Relaxed structures from a DFT study of an O vacancy near the interface of Al2O3 on GaN(0001)

They can include metastable forms and reference structures, such as a clean host or a free molecule. Learned potentials proposed many of the starting structures, and made any amorphous part.

A reaction's end (Al52Ga75H6N75O78, charge +2), relaxed in r2SCAN:
286
Lattice="11.4785 0 0 -0.4415 11.47 0 -0.3313 -0.3754 23.6772" pbc="T T T"
N 7.858 5.502 0.033
N 0.796 10.091 0.033
N 8.737 2.461 0.111
N 2.524 4.011 0.098
N 10.953 4.792 0.137
N 6.958 8.558 0.15
N 6.538 0.176 0.234
N 0.337 1.692 0.194
N 4.75 6.269 0.158
N 3.901 9.367 0.198
N 1.683 7.064 0.252
N 10.044 7.836 0.291
N 9.156 10.89 0.293
Ga 5.162 1.489 0.678
Ga 2.157 2.197 0.713
Ga 7.355 3.742 0.678
Ga 10.473 3.01 0.773
Ga 4.315 4.474 0.757
Ga 1.223 5.249 0.816
Ga 9.572 6.009 0.81
Ga 6.554 6.754 0.774
Ga 3.48 7.571 0.822
Ga 0.343 8.36 0.834
Ga 5.669 9.833 0.833
Ga 2.542 10.632 0.752
Ga 10.968 11.341 0.801
Ga 8.3 0.736 0.855
Ga 8.682 9.085 0.889
N 5.186 1.446 2.666
N 2.115 2.204 2.68
N 10.503 2.974 2.723
N 7.395 3.732 2.677
N 4.309 4.493 2.717
N 6.529 6.788 2.732
N 2.541 10.625 2.713
N 10.957 11.375 2.741
N 8.288 0.694 2.781
N 1.229 5.266 2.753
N 9.61 6.016 2.757
N 3.438 7.562 2.758
N 0.355 8.332 2.769
N 8.722 9.09 2.81
N 5.648 9.856 2.766
Ga 3.434 0.937 3.344
Ga 5.641 3.218 3.335
Ga 6.508 0.187 3.365
Ga 0.355 1.698 3.357
Ga 8.728 2.487 3.367
Ga 2.551 3.979 3.363
Ga 10.941 4.75 3.386
Ga 7.838 5.501 3.362
Ga 4.763 6.274 3.361
Ga 1.673 7.046 3.396
Ga 10.059 7.804 3.388
Ga 6.956 8.567 3.404
Ga 3.868 9.357 3.369
Ga 0.797 10.113 3.402
Ga 9.181 10.884 3.392
N 6.517 0.177 5.317
N 3.427 0.932 5.309
N 0.351 1.69 5.317
N 8.743 2.469 5.328
N 5.643 3.222 5.303
N 2.544 3.982 5.327
N 10.945 4.747 5.343
N 7.846 5.515 5.319
N 4.758 6.286 5.319
N 1.665 7.039 5.348
N 10.063 7.804 5.341
N 6.965 8.581 5.349
N 3.864 9.351 5.324
N 0.787 10.102 5.349
N 9.189 10.875 5.343
Ga 8.292 0.676 5.941
Ga 5.189 1.442 5.943
Ga 7.409 3.734 5.945
Ga 4.317 4.498 5.93
Ga 3.433 7.563 5.95
Ga 5.632 9.862 5.946
Ga 11.393 -0.086 5.981
Ga 2.107 2.198 5.965
Ga 10.515 2.96 5.969
Ga 1.226 5.257 5.982
Ga 9.612 6.02 5.956
Ga 6.526 6.791 5.951
Ga 0.344 8.317 5.98
Ga 8.745 9.086 5.963
Ga 2.547 10.624 5.97
N -0.07 -0.098 7.946
N 8.299 0.658 7.897
N 5.182 1.44 7.904
N 2.103 2.196 7.935
N 10.531 2.946 7.939
N 7.419 3.731 7.907
N 4.318 4.508 7.89
N 9.608 6.015 7.915
N 6.531 6.807 7.908
N 3.426 7.567 7.909
N 0.345 8.307 7.941
N 8.76 9.082 7.921
N 5.625 9.866 7.898
N 2.537 10.621 7.931
N 1.22 5.255 7.965
Ga 6.526 0.176 8.52
Ga 8.75 2.436 8.507
Ga 5.641 3.225 8.486
Ga 2.57 3.972 8.535
Ga 7.844 5.527 8.535
Ga 4.759 6.3 8.499
Ga 6.973 8.613 8.503
Ga 3.864 9.352 8.538
Ga 3.421 0.927 8.564
Ga 0.361 1.663 8.614
Ga 10.907 4.745 8.565
Ga 1.676 7.053 8.563
Ga 10.063 7.783 8.568
Ga 0.789 10.077 8.594
Ga 9.196 10.871 8.55
N 8.764 2.43 10.45
N 5.647 3.236 10.444
N 6.974 8.664 10.447
N 6.516 0.205 10.475
N 3.408 0.93 10.545
N 2.603 3.971 10.512
N 7.807 5.534 10.511
N 4.761 6.321 10.456
N 10.06 7.749 10.533
N 3.846 9.359 10.495
N 9.218 10.876 10.503
N 0.37 1.629 10.637
N 10.877 4.743 10.557
N 1.689 7.03 10.56
N 0.797 10.016 10.571
Ga 5.19 1.47 11.044
Ga 7.436 3.708 10.981
Ga 4.377 4.542 11.043
Ga 1.225 5.219 10.995
Ga 6.508 6.873 11.046
Ga 10.493 2.921 11.102
Ga 3.462 7.58 11.123
Ga 8.762 9.105 11.06
Ga 5.619 9.909 11.086
Ga 8.298 0.653 11.155
Ga 2.132 2.221 11.224
Ga 0.326 8.235 11.225
Ga 2.527 10.61 11.178
Ga 9.53 6.019 11.255
Ga -0.522 11.266 11.258
H 8.321 0.601 12.692
O 7.429 3.304 12.816
O 1.132 5.061 12.84
O 6.502 7.446 12.818
H 3.7 7.561 12.76
O 4.833 4.618 12.916
O 9.01 8.959 12.903
O 5.196 10.042 12.918
O 5.03 1.652 12.953
O 1.919 2.54 13.095
O 10.447 2.982 13.058
O 8.968 6.127 13.111
O -0.313 10.694 13.073
O 2.518 10.922 13.078
O 0.202 7.87 13.162
Al 5.809 3.174 13.578
Al 8.097 7.66 13.642
Al 4.603 -0.031 13.75
Al 8.823 2.863 13.848
Al 0.502 3.636 13.774
Al 5.354 8.46 13.846
Al 0.818 6.397 13.939
Al 10.497 9.168 14.022
Al 4.061 5.587 14.238
Al 1.058 11.117 14.207
Al 2.769 2.553 14.672
O 2.439 6.282 14.748
H 3.148 8.999 14.712
O 8.691 1.327 14.753
O -0.332 5.228 14.782
Al 9.288 5.73 14.894
O 5.042 6.871 14.932
O 6.896 8.669 14.879
O 4.019 9.318 14.999
O 5.672 0.269 15.106
O 3.292 0.922 15.118
O 3.939 3.936 15.084
O 8.922 3.997 15.146
O 9.596 7.626 15.07
O 0.474 0.779 15.18
O 6.539 2.943 15.198
O 0.79 9.643 15.206
O 9.449 10.225 15.201
Al 10.175 0.474 15.375
O 1.264 3.199 15.408
Al 7.093 1.133 15.622
O 7.462 5.922 15.587
Al 7.973 9.637 15.972
Al 6.483 7.304 16.123
Al 7.426 4.198 16.275
Al 4.594 0.862 16.51
Al 2.346 6.506 16.539
Al -0.22 5.02 16.598
O 7.353 11.112 16.625
Al 0.59 1.967 16.675
Al 4.339 4.028 16.836
Al 4.007 9.158 16.821
O 10.331 1.392 16.856
O 9.673 5.81 16.903
O 0.676 6.453 16.868
O 2.51 8.227 16.865
Al 0.942 9.187 16.894
Al 9.618 7.596 17.029
O 7.945 8.229 17.056
O 6.21 1.463 17.218
O 3.839 2.396 17.249
O 5.289 8.012 17.321
O 5.931 4.566 17.391
O 3.213 5.281 17.447
O 10.74 8.936 17.4
O -0.1 3.525 17.513
O 3.986 10.792 17.469
O 8.492 3.804 17.744
Al 9.602 2.48 18.033
Al 7.196 0.398 18.128
O 1.543 1.397 18.091
O 1.546 9.897 18.462
Al 9.042 5.354 18.679
O 8.519 1.241 18.803
O 9.695 7.226 18.946
Al 3.283 2.332 18.952
Al 5.074 7.676 19.079
Al 10.263 9.335 19.104
Al 1.534 0.006 19.224
O 2.116 3.698 19.304
Al 5.894 4.651 19.26
O 3.744 8.841 19.325
O 8.672 10.141 19.33
O 5.914 10.82 19.263
O -0.629 11.042 19.299
Al 0.301 3.508 19.419
O 10.697 4.981 19.412
Al 2.911 5.34 19.404
O 4.64 6.021 19.439
O 1.663 6.663 19.44
Al 4.104 10.691 19.398
O 10.605 2.201 19.52
O 3.395 0.627 19.6
O 4.783 3.282 19.646
Al 1.931 8.467 19.631
Al 9.877 0.528 19.706
O 7.547 5.213 19.705
Al -0.211 6.681 19.801
O 6.505 8.111 19.92
Al 7.117 9.703 19.878
O 0.103 8.516 20.047
O 1.577 -0.263 21.136
O 6.726 2.098 21.328
O 0.541 3.671 21.312
O 3.035 5.143 21.303
O 3.968 10.622 21.318
O 9.325 0.635 21.426
O 2.043 8.671 21.442
O 5.804 4.777 21.496
O 10.768 6.328 21.539
O 3.394 2.302 21.554
Al 5.231 2.938 21.571
O 8.967 3.863 21.581
O 7.245 9.765 21.64
Al 3.156 0.473 21.696
Al 7.61 5.138 21.663
O 8.016 6.932 21.719
O 4.819 7.66 21.716
O 10.027 9.272 21.729
Al 0.472 9.606 21.769
Al 8.34 2.14 21.902
Al 2.231 3.657 21.901
Al 10.603 4.535 21.945
Al 6.629 8.079 21.897
Al 4.475 5.907 21.977
Al 3.654 9.012 22.035
Al 9.624 7.536 22.147
Al 8.767 10.485 22.158
H -0.015 1.294 22.85
H 6.247 -0.228 22.89
H 1.348 6.708 22.909
N 5.259 2.872 23.645
N 3.093 0.515 23.656

A reaction's end (Al52Ga75H6N75O78, charge +2), relaxed in r2SCAN:
286
Lattice="11.4785 0 0 -0.4415 11.47 0 -0.3313 -0.3754 23.6772" pbc="T T T"
N 7.857 5.496 0.036
N 0.798 10.089 0.042
N 8.736 2.458 0.114
N 2.525 4.006 0.091
N 10.955 4.785 0.137
N 6.537 0.172 0.239
N 0.335 1.689 0.196
N 4.751 6.264 0.169
N 6.96 8.555 0.157
N 3.904 9.362 0.2
N 1.684 7.061 0.259
N 10.046 7.833 0.293
N 9.157 10.891 0.29
Ga 5.159 1.486 0.678
Ga 2.156 2.194 0.708
Ga 7.352 3.738 0.679
Ga 10.47 3.006 0.776
Ga 4.314 4.467 0.756
Ga 1.224 5.244 0.814
Ga 9.572 6.005 0.805
Ga 6.555 6.751 0.778
Ga 3.48 7.569 0.826
Ga 0.342 8.357 0.837
Ga 5.668 9.829 0.836
Ga 2.545 10.627 0.754
Ga 10.967 11.338 0.803
Ga 8.297 0.732 0.855
Ga 8.683 9.085 0.887
N 5.177 1.446 2.67
N 2.103 2.203 2.679
N 10.49 2.972 2.728
N 7.386 3.731 2.681
N 4.301 4.492 2.722
N 6.52 6.788 2.741
N 2.534 10.623 2.719
N 10.944 11.376 2.745
N 8.278 0.694 2.783
N 1.219 5.265 2.756
N 9.599 6.016 2.755
N 3.43 7.562 2.766
N 0.345 8.33 2.775
N 8.713 9.093 2.811
N 5.639 9.857 2.774
Ga 3.425 0.94 3.343
Ga 5.632 3.217 3.337
Ga 6.498 0.189 3.368
Ga 0.343 1.699 3.358
Ga 8.714 2.485 3.374
Ga 2.542 3.976 3.36
Ga 10.928 4.75 3.382
Ga 7.829 5.498 3.365
Ga 4.754 6.274 3.364
Ga 1.664 7.046 3.396
Ga 10.045 7.803 3.386
Ga 6.947 8.569 3.407
Ga 3.86 9.357 3.377
Ga 0.785 10.115 3.398
Ga 9.167 10.886 3.397
N 6.5 0.185 5.324
N 3.411 0.939 5.309
N 0.33 1.694 5.322
N 8.718 2.469 5.338
N 5.628 3.224 5.307
N 2.528 3.981 5.327
N 10.919 4.748 5.34
N 7.828 5.515 5.325
N 4.741 6.29 5.332
N 10.038 7.805 5.341
N 3.85 9.355 5.343
N 0.764 10.108 5.345
N 1.647 7.042 5.356
N 6.948 8.587 5.357
N 9.162 10.882 5.351
Ga 4.301 4.496 5.927
Ga 11.367 -0.084 5.982
Ga 8.267 0.681 5.966
Ga 5.171 1.448 5.952
Ga 2.086 2.199 5.968
Ga 10.488 2.962 5.971
Ga 7.388 3.736 5.961
Ga 1.201 5.25 5.966
Ga 9.591 6.022 5.963
Ga 6.516 6.797 5.951
Ga 3.414 7.566 5.952
Ga 0.316 8.325 5.966
Ga 8.726 9.093 5.971
Ga 5.624 9.876 5.954
Ga 2.521 10.635 5.96
N -0.106 -0.1 7.943
N 8.26 0.667 7.932
N 5.154 1.452 7.913
N 2.074 2.2 7.94
N 10.491 2.949 7.939
N 7.387 3.739 7.926
N 4.297 4.51 7.891
N 1.183 5.242 7.946
N 9.58 6.018 7.924
N 6.518 6.818 7.913
N 3.396 7.574 7.944
N 0.303 8.319 7.926
N 8.734 9.091 7.93
N 5.618 9.895 7.916
N 2.499 10.64 7.92
Ga 8.717 2.446 8.539
Ga 5.613 3.226 8.521
Ga 2.546 3.979 8.527
Ga 4.76 6.289 8.469
Ga 1.598 7.038 8.502
Ga 6.954 8.624 8.521
Ga 3.848 9.404 8.486
Ga 6.486 0.213 8.582
Ga 3.401 0.937 8.574
Ga 0.317 1.664 8.603
Ga 10.872 4.74 8.571
Ga 7.82 5.529 8.561
Ga 10.027 7.788 8.578
Ga 0.755 10.083 8.593
Ga 9.165 10.879 8.575
N 8.72 2.446 10.485
N 5.6 3.254 10.474
N 2.58 3.983 10.494
N 7.772 5.541 10.538
N 4.743 6.344 10.463
N 1.616 7.014 10.522
N 10.029 7.75 10.54
N 6.955 8.675 10.463
N 3.826 9.399 10.464
N 9.182 10.886 10.528
N 6.435 0.262 10.564
N 3.376 0.927 10.551
N 0.311 1.623 10.599
N 10.847 4.739 10.561
N 0.768 10.01 10.564
Ga 3.385 7.604 10.705
Ga 7.385 3.716 11.035
Ga 1.189 5.196 11.004
Ga 2.074 2.212 11.142
Ga 10.461 2.919 11.134
Ga 4.34 4.56 11.081
Ga 6.494 6.891 11.096
Ga 8.747 9.113 11.097
Ga 5.607 9.92 11.088
Ga 8.257 0.67 11.195
Ga 5.083 1.541 11.208
Ga 0.285 8.24 11.248
Ga 2.489 10.62 11.182
Ga 9.509 6.016 11.273
Ga -0.545 11.267 11.283
H 8.3 0.601 12.729
O 1.158 5.005 12.843
O 7.357 3.316 12.866
O 4.878 4.851 12.889
O 6.539 7.439 12.865
O 9.061 8.951 12.927
O 5.227 9.926 12.901
O 1.846 2.404 12.977
H 3.122 7.723 13.003
H 3.093 8.476 12.973
O 4.619 2.109 13.058
O 10.445 2.979 13.079
O 9.01 6.112 13.139
O -0.269 10.687 13.077
O 2.536 10.747 13.074
O 0.226 7.818 13.154
Al 5.731 3.358 13.715
Al 8.159 7.651 13.678
Al 0.585 3.537 13.783
Al 8.799 2.882 13.872
Al 0.84 6.345 13.946
Al 5.472 8.479 13.976
Al 4.091 10.899 14.027
Al 10.564 9.177 14.074
Al 3.029 2.354 14.326
Al 4.119 5.601 14.304
Al 1.108 11.099 14.263
O 2.489 6.255 14.719
O 8.701 1.332 14.759
O -0.264 5.186 14.826
Al 9.352 5.719 14.925
O 7.02 8.635 14.911
O 5.629 0.446 14.969
O 4.154 3.908 15.018
O 5.077 6.903 14.976
O 4.267 9.407 15.03
O 3.2 0.695 15.109
O 9.643 7.617 15.098
O 0.487 0.774 15.162
O 6.619 2.978 15.243
O 8.955 4.01 15.165
O 0.719 9.596 15.206
O 9.481 10.251 15.224
O 1.535 3.095 15.285
Al 10.207 0.508 15.372
Al 7.087 1.16 15.594
O 7.504 5.931 15.642
Al 8.036 9.643 16.004
Al 6.548 7.314 16.194
Al 7.468 4.211 16.306
Al 4.585 0.839 16.492
Al 2.412 6.54 16.506
Al 0.728 2.008 16.598
Al -0.142 5.098 16.639
O 7.304 11.091 16.583
Al 4.078 9.167 16.738
O 10.405 1.49 16.808
Al 4.368 3.996 16.811
O 0.718 6.588 16.794
O 2.592 8.244 16.847
O 9.728 5.812 16.925
Al 0.965 9.095 16.881
Al 9.648 7.593 17.058
O 7.988 8.246 17.109
O 6.202 1.438 17.198
O 3.854 2.369 17.211
O 5.949 4.553 17.405
O 3.227 5.261 17.395
O 5.331 8.017 17.354
O 10.752 8.932 17.427
O 0.116 3.587 17.458
O 4.019 10.78 17.47
O 8.535 3.812 17.762
Al 9.591 2.45 18.009
Al 7.184 0.369 18.099
O 1.59 1.4 18.091
O 1.554 9.862 18.455
O 8.538 1.195 18.749
Al 9.073 5.349 18.702
Al 3.288 2.303 18.915
O 9.711 7.201 18.972
Al 5.079 7.676 19.094
Al 10.296 9.349 19.117
Al 1.564 -0.013 19.201
O 2.162 3.687 19.32
Al 5.902 4.641 19.26
O 5.934 10.805 19.267
O -0.606 11.057 19.293
Al 0.345 3.497 19.369
O 10.745 4.973 19.386
Al 2.929 5.333 19.398
O 4.645 6.013 19.427
O 1.674 6.655 19.423
O 3.756 8.832 19.386
O 8.7 10.134 19.351
Al 4.123 10.672 19.395
O 10.61 2.219 19.469
O 3.416 0.609 19.599
O 4.799 3.26 19.636
Al 1.947 8.461 19.641
Al 9.895 0.532 19.696
O 7.56 5.204 19.711
Al -0.193 6.673 19.817
O 6.515 8.1 19.937
Al 7.139 9.69 19.88
O 0.116 8.509 20.066
O 1.595 -0.281 21.131
O 6.736 2.091 21.329
O 0.551 3.648 21.296
O 3.041 5.143 21.305
O 3.985 10.62 21.332
O 9.34 0.643 21.416
O 5.806 4.769 21.494
O 10.774 6.309 21.543
O 2.048 8.651 21.459
O 3.409 2.29 21.563
Al 5.234 2.926 21.555
O 8.977 3.855 21.58
O 7.258 9.761 21.645
Al 3.169 0.463 21.693
Al 7.615 5.132 21.66
O 8.024 6.924 21.729
O 4.831 7.646 21.73
O 10.039 9.269 21.739
Al 0.486 9.597 21.775
Al 8.346 2.137 21.907
Al 2.24 3.645 21.884
Al 10.618 4.513 21.94
Al 6.638 8.074 21.901
Al 4.48 5.897 21.987
Al 3.665 9.004 22.029
Al 9.633 7.529 22.145
Al 8.778 10.486 22.151
H 6.242 -0.236 22.895
H -0.019 1.292 22.852
H 1.352 6.708 22.916
N 5.261 2.867 23.648
N 3.092 0.51 23.66

A reaction's end (Al52Ga75H6N75O78, charge +2), relaxed in r2SCAN:
286
Lattice="11.4785 0 0 -0.4415 11.47 0 -0.3313 -0.3754 23.6772" pbc="T T T"
N 7.849 5.5 0.032
N 0.784 10.089 0.037
N 8.733 2.456 0.115
N 2.519 4.012 0.095
N 10.947 4.788 0.123
N 6.949 8.556 0.148
N 6.531 0.174 0.233
N 0.331 1.689 0.195
N 4.739 6.267 0.162
N 3.889 9.366 0.189
N 1.675 7.065 0.259
N 10.033 7.834 0.308
N 9.142 10.886 0.297
Ga 5.155 1.486 0.679
Ga 2.15 2.198 0.716
Ga 7.352 3.74 0.679
Ga 10.47 3.01 0.772
Ga 4.308 4.473 0.763
Ga 1.213 5.249 0.815
Ga 9.569 6.001 0.81
Ga 6.548 6.752 0.775
Ga 3.472 7.573 0.829
Ga 0.335 8.358 0.844
Ga 5.657 9.83 0.828
Ga 2.534 10.63 0.754
Ga 10.958 11.339 0.804
Ga 8.292 0.734 0.862
Ga 8.671 9.082 0.9
N 5.188 1.447 2.666
N 2.118 2.206 2.682
N 10.509 2.975 2.724
N 7.399 3.732 2.678
N 4.312 4.494 2.721
N 6.533 6.788 2.734
N 2.544 10.625 2.714
N 10.96 11.376 2.744
N 8.292 0.694 2.786
N 1.232 5.267 2.754
N 9.616 6.014 2.758
N 3.441 7.564 2.763
N 0.359 8.332 2.777
N 8.725 9.089 2.818
N 5.649 9.855 2.764
Ga 3.437 0.939 3.347
Ga 5.645 3.218 3.337
Ga 6.511 0.186 3.366
Ga 0.36 1.7 3.362
Ga 8.735 2.488 3.369
Ga 2.554 3.981 3.368
Ga 10.948 4.751 3.392
Ga 7.846 5.502 3.364
Ga 4.767 6.275 3.367
Ga 1.678 7.046 3.405
Ga 10.065 7.802 3.395
Ga 6.959 8.569 3.409
Ga 3.872 9.358 3.377
Ga 0.801 10.113 3.409
Ga 9.187 10.884 3.397
N 6.531 0.178 5.317
N 3.438 0.935 5.311
N 0.367 1.694 5.324
N 8.762 2.471 5.328
N 5.655 3.225 5.303
N 2.556 3.988 5.332
N 10.964 4.751 5.349
N 7.867 5.519 5.321
N 4.772 6.29 5.325
N 10.083 7.804 5.349
N 3.879 9.354 5.333
N 9.207 10.876 5.346
N 1.681 7.042 5.358
N 6.982 8.585 5.354
N 0.802 10.103 5.356
Ga 8.308 0.676 5.939
Ga 5.202 1.444 5.943
Ga 7.425 3.737 5.939
Ga 4.329 4.501 5.937
Ga 6.545 6.793 5.95
Ga -0.067 -0.084 5.989
Ga 2.124 2.206 5.975
Ga 10.534 2.967 5.976
Ga 1.244 5.263 5.999
Ga 9.634 6.021 5.97
Ga 3.447 7.567 5.964
Ga 0.363 8.32 5.996
Ga 8.766 9.087 5.968
Ga 5.649 9.864 5.954
Ga 2.561 10.628 5.979
N 8.325 0.659 7.891
N 5.201 1.44 7.899
N 2.131 2.212 7.946
N 10.562 2.961 7.948
N 7.443 3.735 7.893
N 4.335 4.514 7.898
N 9.647 6.016 7.932
N 6.563 6.808 7.903
N 3.451 7.573 7.928
N 8.798 9.083 7.925
N 5.656 9.868 7.907
N 2.558 10.629 7.94
N -0.04 -0.094 7.952
N 1.249 5.267 7.985
N 0.377 8.311 7.962
Ga 6.551 0.188 8.52
Ga 8.775 2.44 8.489
Ga 5.665 3.226 8.476
Ga 7.875 5.526 8.529
Ga 4.794 6.304 8.501
Ga 7.012 8.611 8.498
Ga 3.889 9.364 8.544
Ga 3.444 0.935 8.578
Ga 0.39 1.671 8.616
Ga 2.589 3.986 8.567
Ga 10.95 4.754 8.602
Ga 1.704 7.058 8.598
Ga 10.097 7.785 8.59
Ga 0.817 10.082 8.618
Ga 9.226 10.877 8.553
N 8.79 2.433 10.423
N 5.681 3.235 10.417
N 7.038 8.653 10.439
N 6.546 0.216 10.471
N 7.853 5.525 10.497
N 4.816 6.324 10.456
N 3.886 9.382 10.505
N 9.261 10.887 10.505
N 3.423 0.94 10.551
N 0.404 1.645 10.627
N 2.629 3.995 10.56
N 10.942 4.751 10.616
N 1.737 7.048 10.61
N 10.108 7.747 10.563
N 0.831 10.023 10.602
Ga 7.463 3.704 10.956
Ga 4.428 4.538 11.026
Ga 5.685 9.903 11.03
Ga 8.328 0.663 11.14
Ga 5.207 1.472 11.089
Ga 10.51 2.913 11.084
Ga 1.28 5.254 11.116
Ga 6.572 6.865 11.052
Ga 3.526 7.596 11.115
Ga 8.818 9.118 11.071
Ga 2.158 2.232 11.241
Ga 2.56 10.631 11.21
Ga -0.038 -0.173 11.269
Ga 9.559 6.012 11.271
Ga 0.366 8.245 11.282
H 8.387 0.636 12.678
H 3.902 7.58 12.728
O 7.47 3.307 12.793
O 6.628 7.407 12.825
O 5.02 1.746 12.907
O 4.933 4.625 12.899
O 9.12 9.022 12.922
O 5.399 9.934 12.872
O 10.416 2.923 13.027
O 1.223 5.16 12.996
O 1.842 2.562 13.116
O 8.97 6.122 13.107
O -0.224 10.824 13.095
O 2.585 10.89 13.127
O 0.23 7.928 13.257
Al 5.852 3.146 13.511
Al 8.228 7.702 13.65
Al 0.423 3.673 13.725
Al 8.812 2.819 13.833
Al 5.475 8.38 13.85
Al 4.221 10.843 13.864
Al 10.618 9.334 14.023
Al 4.239 5.568 14.197
Al 0.66 6.436 14.151
Al 1.585 -0.155 14.299
H 3.003 7.546 14.419
O 10.938 5.076 14.612
O 2.708 6.624 14.594
Al 2.664 2.634 14.698
O 8.58 1.301 14.757
Al 9.209 5.656 14.895
O 7.001 8.623 14.882
O 4.193 9.279 14.895
O 5.188 6.807 14.956
O 5.455 0.354 15.067
O 3.799 4.049 15.098
O 9.573 7.546 15.093
O 0.354 0.909 15.167
O 6.423 2.961 15.197
O 8.823 3.925 15.163
O 0.75 9.812 15.245
O 9.468 10.247 15.246
O 2.948 0.981 15.272
Al 10.096 0.518 15.384
O 1.14 3.349 15.427
Al 6.945 1.127 15.584
O 7.515 5.886 15.758
Al 7.99 9.638 15.989
O 0.793 6.348 16.089
Al 6.55 7.311 16.172
Al 7.362 4.15 16.308
Al -0.133 4.843 16.383
Al 4.424 0.88 16.499
Al 2.433 6.583 16.496
Al 4.04 9.18 16.642
O 7.221 11.078 16.566
Al 0.52 1.964 16.704
Al 4.286 4.054 16.835
O 2.494 8.279 16.834
O 10.244 1.413 16.88
O 9.867 5.752 16.937
Al 0.962 9.303 16.895
Al 9.629 7.532 16.99
O 7.979 8.243 17.095
O 6.102 1.441 17.196
O 3.766 2.443 17.27
O 5.268 8.019 17.299
O 5.874 4.544 17.414
O 3.153 5.321 17.43
O 10.814 8.815 17.402
O 3.903 10.767 17.416
O -0.084 3.534 17.555
O 8.455 3.805 17.76
Al 7.099 0.368 18.086
O 1.458 1.391 18.116
Al 9.498 2.448 18.074
O 1.532 9.917 18.496
Al 9.061 5.327 18.674
O 8.433 1.183 18.794
O 9.671 7.193 18.948
Al 3.302 2.356 19.009
Al 5.031 7.68 19.055
Al 10.234 9.288 19.081
Al 1.484 0.016 19.246
O 5.848 10.772 19.224
O 2.104 3.705 19.315
Al 5.874 4.66 19.28
O 1.573 6.661 19.302
O 8.639 10.101 19.301
O -0.673 11.008 19.276
Al 0.27 3.465 19.42
Al 2.86 5.358 19.404
O 4.593 6.019 19.42
O 3.691 8.807 19.36
Al 4.031 10.653 19.358
O 10.527 2.177 19.526
O 10.662 4.942 19.509
O 3.368 0.629 19.58
Al 1.883 8.465 19.63
Al 9.818 0.478 19.688
O 4.79 3.271 19.672
O 7.538 5.208 19.703
Al -0.267 6.666 19.835
O 6.465 8.09 19.908
Al 7.077 9.685 19.858
O 0.065 8.503 20.061
O 1.543 -0.265 21.139
O 6.716 2.087 21.339
O 0.526 3.619 21.317
O 2.983 5.177 21.298
O 3.919 10.611 21.299
O 9.291 0.61 21.415
O 2.003 8.638 21.443
O 3.372 2.301 21.537
O 5.78 4.785 21.489
Al 5.228 2.932 21.585
O 8.944 3.852 21.588
O 10.764 6.335 21.572
O 7.216 9.757 21.621
Al 3.134 0.466 21.697
Al 7.597 5.136 21.659
O 8.003 6.931 21.718
O 4.799 7.653 21.723
O 10 9.266 21.743
Al 0.44 9.596 21.777
Al 8.331 2.128 21.907
Al 2.212 3.657 21.899
Al 10.588 4.521 21.918
Al 6.607 8.071 21.892
Al 4.448 5.908 21.983
Al 3.624 9.001 22.019
Al 9.603 7.534 22.169
Al 8.734 10.471 22.163
H 6.242 -0.227 22.889
H -0.018 1.292 22.851
H 1.338 6.714 22.917
N 5.25 2.871 23.644
N 3.083 0.516 23.653
